Relaxed point defects in Mg2ScSbN4 (P2/c)

Each is one defect in a periodic cell, named by the atoms that it adds and removes. Nearby atoms may have rearranged, and its site needn't be the most stable one. Unless it was free, the lattice is the bulk crystal's, which may come from another functional.

One N vacancy (Mg24N47Sb12Sc12, charge +3), loosely relaxed in r2SCAN+rVV10:
95
Lattice="9.0433 0 5.145 7.2462 -6.2742 -5.0863 7.2462 6.2742 -5.0863" pbc="T T T"
Sb 13.886 0.832 -8.804
N 12.251 -2.295 -7.58
N 14.861 -0.687 -7.641
N 12.258 0.72 -7.626
Mg 10.41 -2.398 -6.345
Sb 13.117 -0.831 -6.319
Sb 18.572 -0.822 -6.319
Mg 10.408 0.815 -6.345
Mg 15.856 0.804 -6.348
Sc 13.104 2.392 -6.317
Mg 10.421 3.903 -6.349
N 8.591 -2.327 -5.13
N 14.024 -2.312 -5.119
N 11.406 -0.718 -5.089
N 16.841 -0.726 -5.079
N 8.524 0.726 -5.054
N 13.943 0.71 -5.061
N 8.591 4.056 -5.14
N 11.283 -3.987 -5.029
N 19.38 0.713 -5.025
N 11.329 2.315 -5.022
N 16.767 2.306 -5.015
Mg 14.914 -3.879 -3.814
Sc 12.23 -2.367 -3.784
Sc 17.672 -2.366 -3.798
Sc 6.802 -2.347 -3.814
Mg 9.518 -0.789 -3.794
Mg 14.94 -0.799 -3.793
Sb 6.804 0.821 -3.813
Sb 12.224 0.813 -3.79
Sb 17.652 0.814 -3.778
Mg 9.529 2.342 -3.773
Mg 14.934 2.361 -3.801
Sc 6.792 3.884 -3.799
Sc 12.231 3.886 -3.785
Mg 9.571 -3.727 -3.695
Mg 20.316 -0.82 -3.726
Mg 9.564 5.333 -3.696
N 10.469 -5.556 -2.588
N 7.701 -3.998 -2.63
N 13.108 -3.966 -2.567
N 5.091 0.722 -2.58
N 7.689 2.317 -2.581
N 13.115 2.294 -2.565
N 5 -2.306 -2.502
N 15.846 -2.307 -2.454
N 7.612 -0.72 -2.504
N 13.037 -0.725 -2.488
N 18.458 -0.721 -2.463
N 10.505 0.718 -2.535
N 15.935 0.716 -2.525
N 18.529 2.316 -2.533
N 15.813 3.924 -2.489
N 13.037 5.548 -2.483
N 10.433 -2.285 -2.449
N 10.438 3.935 -2.443
Mg 3.328 0.812 -1.405
Sc 16.678 -3.782 -1.301
Mg 14.002 -2.347 -1.254
Sb 5.891 -0.82 -1.262
Sc 5.898 2.377 -1.26
Mg 13.995 3.825 -1.259
Mg 14.022 -5.456 -1.246
Sc 11.329 -3.905 -1.237
Mg 8.614 -2.355 -1.218
Sb 11.318 -0.807 -1.229
Sb 16.755 -0.795 -1.217
Mg 8.606 0.805 -1.243
Mg 14.035 0.805 -1.238
Sc 16.748 2.342 -1.223
Sc 11.322 2.353 -1.235
Mg 8.618 3.857 -1.219
N 6.772 -2.315 -0.039
N 12.213 -2.315 -0.002
N 4.136 -0.705 -0.012
N 9.595 -0.714 0.034
N 15.035 -0.716 0.02
N 6.694 0.718 0.047
N 12.223 3.961 0.005
N 15.093 5.618 0.023
N 14.982 -3.99 0.097
N 12.139 0.709 0.081
N 9.518 2.302 0.099
N 14.96 2.319 0.094
Mg 13.091 -3.861 1.334
Sc 10.419 -2.403 1.28
Mg 7.668 -0.817 1.275
Mg 13.155 -0.816 1.292
Sb 4.961 0.81 1.287
Sb 10.415 0.823 1.317
Mg 13.132 2.393 1.306
N 8.71 0.715 2.618
N 11.282 2.289 2.582
N 11.206 -0.697 2.662
Sb 9.42 -0.937 3.742

One N vacancy (Mg24N47Sb12Sc12, charge -3), loosely relaxed in r2SCAN+rVV10:
95
Lattice="9.0433 0 5.145 7.2462 -6.2742 -5.0863 7.2462 6.2742 -5.0863" pbc="T T T"
Sb 14.12 0.874 -8.923
N 12.231 -2.306 -7.561
N 12.405 0.715 -7.638
N 14.913 -0.839 -7.486
Mg 10.406 -2.409 -6.363
Sb 18.563 -0.866 -6.306
Sb 13.163 -0.828 -6.333
Mg 10.431 0.81 -6.345
Mg 15.875 0.786 -6.333
Sc 13.165 2.377 -6.339
Mg 10.418 3.883 -6.344
N 11.307 -3.953 -5.079
N 8.586 -2.333 -5.131
N 14.007 -2.347 -5.076
N 11.42 -0.719 -5.097
N 8.61 3.901 -5.058
N 8.531 0.695 -5.048
N 13.96 0.713 -5.023
N 11.347 2.277 -5.04
N 16.761 2.296 -4.994
N 16.732 -0.749 -4.897
N 19.451 0.891 -4.848
Mg 14.906 -3.917 -3.809
Sc 6.778 -2.383 -3.804
Sc 12.218 -2.395 -3.799
Sc 17.645 -2.364 -3.781
Mg 9.507 -0.8 -3.795
Mg 14.939 -0.815 -3.751
Mg 20.405 -0.781 -3.765
Sb 6.798 0.823 -3.814
Sb 12.236 0.811 -3.8
Sb 17.673 0.815 -3.75
Mg 9.514 2.354 -3.794
Mg 14.964 2.386 -3.779
Sc 6.782 3.934 -3.823
Sc 12.243 3.899 -3.781
Mg 9.507 -3.738 -3.737
Mg 9.506 5.36 -3.705
N 10.31 -5.399 -2.79
N 13.066 -3.989 -2.573
N 5.07 0.72 -2.592
N 10.51 0.703 -2.551
N 7.673 2.274 -2.567
N 13.146 2.307 -2.567
N 13.125 5.533 -2.639
N 7.68 -3.839 -2.492
N 4.993 -2.305 -2.491
N 10.425 -2.275 -2.467
N 7.601 -0.702 -2.517
N 13.049 -0.724 -2.496
N 15.94 0.739 -2.478
N 18.545 2.332 -2.49
N 10.435 3.844 -2.525
N 15.831 -2.318 -2.405
N 18.48 -0.728 -2.424
N 15.903 3.998 -2.439
Mg 3.254 0.77 -1.413
Sc 16.647 -3.897 -1.268
Sb 5.887 -0.82 -1.263
Sb 11.318 -0.817 -1.252
Mg 8.592 0.811 -1.254
Sc 5.878 2.383 -1.273
Mg 13.995 -5.499 -1.235
Sc 11.308 -3.948 -1.224
Mg 8.601 -2.369 -1.221
Mg 14.002 -2.391 -1.23
Sb 16.745 -0.804 -1.203
Mg 14.042 0.824 -1.232
Sc 11.317 2.381 -1.239
Sc 16.768 2.408 -1.189
Mg 8.602 3.856 -1.228
Mg 14.048 3.908 -1.222
N 12.199 -2.305 -0.062
N 4.109 -0.726 -0.058
N 6.794 -2.298 -0.034
N 9.581 -0.712 -0.016
N 15.02 -0.699 0.034
N 6.658 0.722 -0.001
N 12.132 0.715 0.027
N 14.905 5.46 0.023
N 14.899 -3.879 0.067
N 9.515 2.315 0.06
N 14.951 2.298 0.11
N 12.198 3.882 0.062
Mg 13.134 -3.864 1.338
Sc 10.436 -2.359 1.328
Mg 7.684 -0.782 1.295
Mg 13.124 -0.818 1.28
Sb 4.904 0.802 1.27
Sb 10.391 0.807 1.304
Mg 13.117 2.382 1.313
N 8.607 0.826 2.434
N 11.332 -0.754 2.453
N 11.278 2.261 2.586
Sb 9.533 -0.766 3.896

One N vacancy (Mg24N47Sb12Sc12, charge -1), loosely relaxed in r2SCAN+rVV10:
95
Lattice="9.0433 0 5.145 7.2462 -6.2742 -5.0863 7.2462 6.2742 -5.0863" pbc="T T T"
Sb 14.131 0.851 -8.925
N 12.383 0.731 -7.666
N 12.221 -2.32 -7.56
N 14.896 -0.819 -7.506
Mg 10.398 -2.418 -6.352
Sb 13.149 -0.83 -6.353
Mg 10.427 0.809 -6.351
Sc 13.165 2.376 -6.352
Mg 10.426 3.877 -6.355
Sb 18.554 -0.823 -6.311
Mg 15.839 0.81 -6.318
N 8.583 -2.341 -5.134
N 14.004 -2.338 -5.086
N 11.418 -0.716 -5.107
N 16.842 -0.721 -5.05
N 8.527 0.695 -5.061
N 8.624 3.881 -5.061
N 11.253 -3.998 -5.028
N 13.959 0.703 -5.033
N 19.363 0.718 -5.024
N 11.347 2.299 -5.017
N 16.766 2.302 -4.988
Mg 14.914 -3.905 -3.809
Sc 6.782 -2.383 -3.806
Sc 12.216 -2.385 -3.8
Sc 17.664 -2.382 -3.78
Mg 9.503 -0.803 -3.8
Mg 14.942 -0.816 -3.778
Mg 20.407 -0.804 -3.768
Sb 6.796 0.822 -3.81
Sb 12.238 0.814 -3.799
Sb 17.656 0.82 -3.756
Mg 9.508 2.352 -3.788
Mg 14.957 2.398 -3.77
Sc 6.793 3.931 -3.823
Sc 12.236 3.882 -3.792
Mg 9.497 -3.776 -3.694
Mg 9.511 5.348 -3.722
N 10.442 -5.563 -2.573
N 13.069 -3.978 -2.58
N 5.068 0.722 -2.58
N 10.51 0.721 -2.559
N 7.673 2.278 -2.558
N 13.135 2.312 -2.563
N 7.694 -3.845 -2.467
N 4.999 -2.309 -2.487
N 10.423 -2.284 -2.469
N 7.6 -0.702 -2.513
N 13.039 -0.726 -2.494
N 18.475 -0.725 -2.46
N 15.938 0.722 -2.514
N 18.566 2.303 -2.537
N 10.441 3.951 -2.451
N 13.002 5.562 -2.489
N 15.855 -2.307 -2.449
N 15.896 4.009 -2.435
Mg 3.249 0.767 -1.411
Sc 16.648 -3.894 -1.262
Sb 5.881 -0.818 -1.266
Mg 8.591 0.812 -1.253
Sc 5.88 2.378 -1.277
Mg 14.025 -5.476 -1.232
Sc 11.308 -3.89 -1.226
Mg 14.011 -2.378 -1.239
Mg 8.591 -2.349 -1.21
Sb 11.313 -0.804 -1.245
Sb 16.749 -0.811 -1.212
Mg 14.042 0.822 -1.234
Sc 11.326 2.374 -1.237
Sc 16.767 2.408 -1.19
Mg 8.591 3.862 -1.237
Mg 14.061 3.915 -1.207
N 12.206 -2.315 -0.053
N 6.766 -2.275 0.01
N 4.107 -0.719 -0.023
N 9.581 -0.711 -0.017
N 15.025 -0.7 0.029
N 6.653 0.709 0.029
N 12.134 0.733 0.034
N 12.2 3.956 0.004
N 14.934 5.485 0.045
N 14.891 -3.887 0.054
N 9.527 2.321 0.056
N 14.955 2.3 0.103
Mg 13.141 -3.891 1.315
Sc 10.434 -2.349 1.326
Mg 7.681 -0.779 1.32
Mg 13.127 -0.819 1.282
Sb 4.927 0.809 1.281
Sb 10.389 0.806 1.298
Mg 13.128 2.389 1.308
N 8.602 0.817 2.441
N 11.331 -0.754 2.457
N 11.273 2.279 2.564
Sb 9.553 -0.77 3.899

One N vacancy (Mg24N47Sb12Sc12, charge +2, atomic moments summing to 0.5 μB), loosely relaxed in r2SCAN+rVV10:
95
Lattice="9.0433 0 5.145 7.2462 -6.2742 -5.0863 7.2462 6.2742 -5.0863" pbc="T T T"
Sb 13.981 0.828 -8.867
N 12.316 0.718 -7.658
N 12.248 -2.301 -7.579
N 14.868 -0.716 -7.611
Mg 10.421 3.898 -6.35
Mg 10.412 -2.395 -6.349
Sb 13.12 -0.815 -6.333
Sb 18.566 -0.819 -6.319
Mg 10.413 0.812 -6.348
Mg 15.854 0.809 -6.337
Sc 13.122 2.378 -6.34
N 8.59 -2.328 -5.128
N 14.024 -2.307 -5.118
N 11.404 -0.715 -5.098
N 16.84 -0.725 -5.073
N 8.523 0.725 -5.056
N 13.95 0.715 -5.052
N 8.59 4.033 -5.133
N 11.29 -3.98 -5.028
N 19.378 0.714 -5.027
N 11.331 2.31 -5.026
N 16.77 2.308 -5.005
Mg 14.917 -3.88 -3.808
Sc 6.796 -2.36 -3.811
Sc 12.231 -2.365 -3.793
Sc 17.669 -2.372 -3.789
Mg 9.51 -0.791 -3.794
Mg 14.941 -0.803 -3.788
Sb 6.799 0.818 -3.814
Sb 12.226 0.807 -3.796
Sb 17.657 0.814 -3.774
Mg 9.523 2.353 -3.779
Mg 14.936 2.369 -3.792
Sc 6.786 3.887 -3.804
Sc 12.231 3.887 -3.791
Mg 9.553 -3.754 -3.709
Mg 20.354 -0.812 -3.75
Mg 9.542 5.36 -3.715
N 10.467 -5.556 -2.578
N 7.698 -3.965 -2.592
N 13.104 -3.969 -2.57
N 5.084 0.722 -2.574
N 7.684 2.31 -2.58
N 13.114 2.298 -2.565
N 4.997 -2.303 -2.497
N 10.431 -2.288 -2.457
N 7.605 -0.717 -2.502
N 13.038 -0.724 -2.487
N 18.463 -0.723 -2.463
N 10.504 0.721 -2.541
N 15.938 0.717 -2.523
N 18.542 2.309 -2.535
N 10.434 3.944 -2.451
N 15.827 3.94 -2.476
N 13.027 5.552 -2.489
N 15.852 -2.313 -2.448
Mg 3.302 0.81 -1.384
Sc 16.688 -3.819 -1.273
Sb 5.883 -0.819 -1.255
Sc 5.895 2.382 -1.258
Mg 14.015 -5.46 -1.241
Sc 11.324 -3.901 -1.235
Mg 8.607 -2.365 -1.226
Mg 14.008 -2.362 -1.244
Sb 11.318 -0.805 -1.234
Sb 16.754 -0.801 -1.213
Mg 8.602 0.807 -1.244
Mg 14.036 0.807 -1.237
Sc 11.32 2.361 -1.234
Sc 16.749 2.359 -1.221
Mg 8.61 3.869 -1.231
Mg 14.008 3.853 -1.242
N 6.771 -2.312 -0.033
N 12.207 -2.311 -0.002
N 4.129 -0.708 -0.01
N 9.594 -0.716 0.025
N 15.031 -0.716 0.023
N 6.692 0.717 0.049
N 12.212 3.96 0.002
N 15.033 5.565 0.013
N 14.956 -3.968 0.086
N 12.137 0.712 0.078
N 9.515 2.302 0.096
N 14.958 2.311 0.094
Mg 13.117 -3.881 1.331
Sc 10.413 -2.392 1.302
Mg 7.673 -0.816 1.285
Mg 13.149 -0.816 1.298
Sb 4.954 0.811 1.284
Sb 10.411 0.819 1.315
Mg 13.132 2.392 1.308
N 8.694 0.719 2.597
N 11.285 2.288 2.576
N 11.21 -0.7 2.65
Sb 9.431 -0.899 3.78

One Sc vacancy (Mg24N48Sb12Sc11, charge -3), loosely relaxed in r2SCAN+rVV10:
95
Lattice="9.0433 0 5.145 7.2462 -6.2742 -5.0863 7.2462 6.2742 -5.0863" pbc="T T T"
Sb 14.041 0.919 -8.905
N 12.24 -2.3 -7.577
N 14.851 -0.742 -7.592
N 12.312 0.727 -7.647
Sc 13.168 2.44 -6.45
Mg 10.439 -2.381 -6.374
Mg 10.423 0.815 -6.355
Sb 13.145 -0.799 -6.347
Sb 18.558 -0.819 -6.325
Mg 15.849 0.788 -6.329
Mg 10.393 3.893 -6.336
N 8.716 -2.305 -5.221
N 8.526 -5.552 -5.068
N 14.019 -2.313 -5.102
N 11.424 -0.716 -5.107
N 16.83 -0.735 -5.077
N 8.533 0.729 -5.053
N 8.591 3.971 -5.136
N 11.332 -3.964 -5.024
N 13.946 0.717 -5.026
N 19.364 0.7 -5.028
N 11.326 2.3 -5.006
N 16.775 2.305 -5.003
Mg 9.425 -3.815 -3.814
Sc 12.22 -2.381 -3.792
Mg 9.414 -0.858 -3.79
Mg 14.931 -0.813 -3.755
Mg 20.383 -0.796 -3.77
Sb 6.795 0.749 -3.815
Sb 12.216 0.812 -3.812
Sb 17.658 0.808 -3.761
Mg 9.495 2.371 -3.798
Mg 14.937 2.381 -3.817
Sc 6.793 3.903 -3.815
Sc 12.229 3.888 -3.821
Mg 9.49 5.478 -3.795
Mg 14.936 -3.892 -3.75
Sc 17.646 -2.387 -3.746
N 13.096 -3.973 -2.563
N 5.056 0.734 -2.575
N 7.674 2.326 -2.58
N 13.114 2.308 -2.562
N 10.511 -5.571 -2.539
N 7.734 -4.072 -2.506
N 10.415 -2.304 -2.47
N 13.023 -0.716 -2.493
N 18.456 -0.71 -2.478
N 10.501 0.72 -2.543
N 15.941 0.722 -2.533
N 18.543 2.307 -2.541
N 10.423 3.963 -2.473
N 15.854 3.965 -2.461
N 13.04 5.537 -2.486
N 4.868 -2.301 -2.404
N 15.842 -2.308 -2.442
N 7.637 -0.621 -2.447
Mg 8.528 -2.391 -1.379
Sb 5.889 -0.856 -1.339
Mg 3.163 0.815 -1.27
Sc 5.894 2.365 -1.263
Mg 14.024 -5.483 -1.237
Sc 11.314 -3.905 -1.239
Sb 11.312 -0.811 -1.239
Mg 8.586 0.826 -1.235
Mg 14.041 0.825 -1.246
Sc 11.313 2.378 -1.239
Sc 16.732 2.365 -1.213
Mg 8.59 3.888 -1.247
Mg 14.035 3.888 -1.232
Sc 16.704 -3.836 -1.113
Mg 14.098 -2.386 -1.097
Sb 16.737 -0.856 -1.138
N 14.893 -4.068 0.026
N 6.786 -2.31 -0.037
N 12.209 -2.307 -0.009
N 4.17 -0.707 0.001
N 9.602 -0.711 0.016
N 14.989 -0.619 -0.034
N 12.202 3.961 -0.006
N 15.019 5.535 0.028
N 6.688 0.718 0.051
N 12.128 0.716 0.062
N 9.513 2.311 0.082
N 14.952 2.328 0.099
Mg 13.202 -3.813 1.332
Sc 10.408 -2.383 1.311
Mg 13.21 -0.857 1.313
Mg 7.695 -0.812 1.278
Sb 4.971 0.809 1.28
Sb 10.413 0.813 1.332
Mg 13.132 2.372 1.318
N 8.683 0.72 2.544
N 11.303 2.297 2.527
N 11.202 -0.72 2.63
Sb 9.479 -0.796 3.871

One Sc vacancy (Mg24N48Sb12Sc11, charge -2, atomic moments summing to 0.7 μB), loosely relaxed in r2SCAN+rVV10:
95
Lattice="9.0433 0 5.145 7.2462 -6.2742 -5.0863 7.2462 6.2742 -5.0863" pbc="T T T"
Sb 14.051 0.901 -8.887
N 12.241 -2.303 -7.578
N 14.855 -0.742 -7.589
N 12.313 0.725 -7.649
Mg 10.445 -2.383 -6.374
Mg 10.421 0.814 -6.355
Sc 13.18 2.424 -6.438
Sb 13.143 -0.803 -6.348
Sb 18.558 -0.825 -6.325
Mg 15.854 0.786 -6.324
Mg 10.387 3.886 -6.335
N 8.688 -2.305 -5.199
N 8.523 -5.551 -5.065
N 14.018 -2.312 -5.104
N 11.416 -0.72 -5.108
N 16.832 -0.732 -5.074
N 8.526 0.726 -5.055
N 8.588 3.972 -5.133
N 11.33 -3.964 -5.025
N 13.941 0.718 -5.03
N 19.364 0.7 -5.024
N 11.327 2.304 -5.017
N 16.777 2.301 -5.001
Mg 14.935 -3.889 -3.755
Mg 9.442 -3.834 -3.803
Sc 12.223 -2.38 -3.79
Sc 17.647 -2.382 -3.751
Mg 9.424 -0.844 -3.782
Mg 14.928 -0.813 -3.759
Mg 20.382 -0.799 -3.769
Sb 6.79 0.753 -3.819
Sb 12.214 0.816 -3.809
Sb 17.655 0.808 -3.757
Mg 9.497 2.372 -3.799
Mg 14.939 2.383 -3.812
Sc 6.793 3.899 -3.812
Sc 12.229 3.889 -3.82
Mg 9.493 5.473 -3.794
N 13.098 -3.978 -2.563
N 5.059 0.728 -2.574
N 7.676 2.321 -2.581
N 13.114 2.313 -2.565
N 10.515 -5.573 -2.543
N 7.737 -4.069 -2.509
N 10.416 -2.302 -2.472
N 13.02 -0.712 -2.497
N 18.455 -0.721 -2.46
N 7.636 -0.624 -2.453
N 10.501 0.723 -2.545
N 15.937 0.724 -2.533
N 18.544 2.309 -2.539
N 10.425 3.962 -2.475
N 15.854 3.97 -2.459
N 13.04 5.538 -2.488
N 4.89 -2.302 -2.429
N 15.84 -2.309 -2.435
Mg 8.539 -2.391 -1.369
Sb 5.901 -0.844 -1.324
Mg 3.165 0.813 -1.273
Sc 5.895 2.367 -1.262
Mg 14.014 -5.487 -1.247
Sc 11.311 -3.901 -1.238
Sb 11.312 -0.81 -1.24
Sb 16.717 -0.836 -1.154
Mg 8.596 0.829 -1.232
Mg 14.032 0.832 -1.249
Sc 11.314 2.377 -1.24
Sc 16.729 2.369 -1.214
Mg 8.593 3.888 -1.245
Mg 14.034 3.888 -1.233
Sc 16.705 -3.849 -1.131
Mg 14.084 -2.379 -1.113
N 14.897 -4.064 0.04
N 6.788 -2.311 -0.043
N 12.21 -2.309 -0.01
N 4.17 -0.717 -0.018
N 9.602 -0.709 0.017
N 14.984 -0.618 -0.034
N 6.692 0.716 0.047
N 12.204 3.961 -0.005
N 15.021 5.554 0.032
N 12.127 0.719 0.064
N 9.513 2.314 0.086
N 14.95 2.331 0.099
Mg 13.18 -3.834 1.331
Sc 10.405 -2.38 1.309
Mg 7.697 -0.814 1.279
Mg 13.206 -0.847 1.3
Sb 4.973 0.806 1.276
Sb 10.415 0.815 1.327
Mg 13.131 2.374 1.318
N 11.3 2.303 2.538
N 11.207 -0.72 2.628
N 8.685 0.725 2.552
Sb 9.484 -0.8 3.87

One Sb vacancy (Mg24N48Sb11Sc12, charge -5), loosely relaxed in r2SCAN+rVV10:
95
Lattice="9.0433 0 5.145 7.2462 -6.2742 -5.0863 7.2462 6.2742 -5.0863" pbc="T T T"
N 12.225 -2.312 -7.591
N 14.94 -0.886 -7.469
N 12.147 0.725 -7.504
Sb 13.157 -0.74 -6.454
Sc 13.21 2.279 -6.475
Mg 10.408 -2.394 -6.356
Mg 15.806 0.813 -6.43
Mg 10.425 3.88 -6.353
Sb 18.559 -0.814 -6.326
Mg 10.416 0.799 -6.331
N 8.685 -5.554 -5.206
N 8.595 -2.323 -5.139
N 13.996 -2.324 -5.085
N 11.405 -0.74 -5.059
N 16.862 -0.7 -5.059
N 8.522 0.707 -5.066
N 8.606 3.959 -5.119
N 11.336 -3.964 -5.034
N 13.957 0.727 -5.017
N 19.386 0.718 -5.015
N 11.298 2.319 -4.976
N 16.79 2.293 -4.992
Mg 9.368 -4.009 -3.815
Mg 14.931 -3.881 -3.757
Sc 6.794 -2.55 -3.813
Sc 12.21 -2.377 -3.822
Mg 9.488 -0.84 -3.797
Mg 14.935 -0.81 -3.805
Mg 20.501 -0.732 -3.791
Sb 6.794 0.815 -3.812
Sb 12.215 0.815 -3.813
Sb 17.663 0.812 -3.756
Mg 9.488 2.417 -3.791
Mg 14.944 2.392 -3.808
Sc 12.222 3.887 -3.832
Sc 6.794 4.053 -3.812
Mg 9.375 5.543 -3.774
Sc 17.655 -2.389 -3.733
N 10.49 -5.549 -2.551
N 13.085 -3.983 -2.572
N 5.066 0.712 -2.559
N 7.679 2.285 -2.582
N 13.117 2.305 -2.557
N 4.989 -2.319 -2.484
N 10.441 -2.283 -2.456
N 15.846 -2.278 -2.496
N 7.612 -0.697 -2.517
N 13.041 -0.704 -2.483
N 10.499 0.729 -2.538
N 15.927 0.727 -2.52
N 18.539 2.307 -2.531
N 10.433 3.971 -2.46
N 15.88 3.952 -2.479
N 13.01 5.569 -2.505
N 7.737 -3.816 -2.447
N 18.437 -0.739 -2.443
Sb 5.907 -0.843 -1.271
Mg 3.169 0.799 -1.294
Sc 5.898 2.408 -1.272
Sc 11.315 -3.879 -1.238
Mg 8.597 -2.38 -1.242
Mg 14.033 -2.38 -1.237
Sb 11.313 -0.804 -1.24
Sb 16.72 -0.844 -1.207
Mg 8.591 0.815 -1.249
Mg 14.037 0.815 -1.231
Sc 11.314 2.399 -1.238
Sc 16.728 2.406 -1.204
Mg 8.577 3.889 -1.235
Mg 14.053 3.89 -1.241
Mg 14.07 -5.461 -1.135
Sc 16.665 -3.998 -1.087
N 14.936 5.39 -0.095
N 14.89 -3.816 -0.031
N 6.782 -2.28 0.017
N 12.186 -2.285 -0.024
N 4.191 -0.733 -0.033
N 9.587 -0.7 0.006
N 15.014 -0.692 0.041
N 6.704 0.724 0.04
N 12.194 3.967 -0.019
N 12.131 0.725 0.057
N 9.512 2.306 0.079
N 14.951 2.288 0.105
Mg 13.261 -4.01 1.338
Sc 10.421 -2.377 1.34
Mg 7.695 -0.809 1.326
Mg 13.142 -0.84 1.32
Sb 4.968 0.812 1.278
Sb 10.415 0.813 1.335
Mg 13.141 2.415 1.313
N 8.672 0.73 2.537
N 11.331 2.316 2.498
N 11.224 -0.743 2.581
Sb 9.472 -0.742 3.973

One Sb vacancy (Mg24N48Sb11Sc12, charge -4, atomic moments summing to 0.7 μB), loosely relaxed in r2SCAN+rVV10:
95
Lattice="9.0433 0 5.145 7.2462 -6.2742 -5.0863 7.2462 6.2742 -5.0863" pbc="T T T"
N 12.228 -2.31 -7.591
N 14.934 -0.862 -7.477
N 12.143 0.729 -7.506
Sb 13.147 -0.74 -6.45
Sc 13.168 2.274 -6.461
Mg 10.413 -2.39 -6.357
Mg 15.81 0.805 -6.413
Mg 10.421 3.883 -6.352
Sb 18.559 -0.817 -6.327
Mg 10.409 0.799 -6.329
N 8.683 -5.551 -5.207
N 8.595 -2.323 -5.137
N 13.999 -2.317 -5.093
N 11.406 -0.739 -5.06
N 16.861 -0.701 -5.057
N 8.518 0.705 -5.064
N 8.604 3.961 -5.121
N 11.342 -3.965 -5.032
N 13.952 0.727 -5.02
N 19.382 0.718 -5.016
N 11.301 2.319 -4.979
N 16.78 2.297 -4.997
Mg 9.393 -4.008 -3.827
Mg 14.934 -3.886 -3.762
Sc 6.804 -2.499 -3.802
Sc 12.214 -2.375 -3.821
Mg 9.495 -0.836 -3.798
Mg 14.935 -0.81 -3.803
Mg 20.49 -0.735 -3.786
Sb 6.795 0.823 -3.811
Sb 12.213 0.815 -3.809
Sb 17.658 0.811 -3.753
Mg 9.488 2.417 -3.792
Mg 14.94 2.389 -3.804
Sc 12.219 3.889 -3.83
Sc 6.793 4.051 -3.814
Mg 9.386 5.538 -3.779
Sc 17.658 -2.386 -3.737
N 10.493 -5.549 -2.552
N 13.093 -3.98 -2.562
N 5.07 0.71 -2.561
N 7.68 2.29 -2.582
N 13.115 2.306 -2.559
N 7.733 -3.833 -2.47
N 4.991 -2.318 -2.488
N 10.432 -2.291 -2.456
N 15.842 -2.294 -2.473
N 7.612 -0.704 -2.514
N 13.04 -0.708 -2.484
N 10.499 0.727 -2.536
N 15.922 0.724 -2.52
N 18.531 2.307 -2.53
N 10.431 3.972 -2.463
N 15.876 3.958 -2.472
N 13.011 5.568 -2.508
N 18.437 -0.739 -2.445
Mg 14.023 -2.367 -1.25
Sb 5.901 -0.838 -1.263
Mg 3.178 0.798 -1.296
Sc 5.9 2.407 -1.272
Mg 14.061 -5.475 -1.158
Sc 11.313 -3.887 -1.24
Mg 8.603 -2.37 -1.23
Sb 11.314 -0.806 -1.241
Sb 16.727 -0.837 -1.212
Mg 8.594 0.818 -1.248
Mg 14.035 0.816 -1.232
Sc 11.314 2.397 -1.239
Sc 16.727 2.404 -1.205
Mg 8.582 3.89 -1.237
Mg 14.046 3.89 -1.241
Sc 16.719 -4 -1.109
N 14.939 5.412 -0.09
N 14.899 -3.841 -0.005
N 6.785 -2.292 0
N 12.199 -2.297 -0.019
N 4.187 -0.733 -0.032
N 9.591 -0.706 0.006
N 15.016 -0.708 0.037
N 6.707 0.721 0.04
N 12.195 3.968 -0.016
N 12.132 0.722 0.057
N 9.514 2.308 0.082
N 14.95 2.289 0.105
Sc 10.419 -2.378 1.341
Mg 7.695 -0.81 1.324
Mg 13.137 -0.836 1.321
Sb 4.972 0.809 1.276
Sb 10.417 0.812 1.33
Mg 13.14 2.415 1.312
Mg 13.231 -4.008 1.353
N 8.676 0.731 2.54
N 11.329 2.315 2.501
N 11.222 -0.741 2.583
Sb 9.476 -0.747 3.967
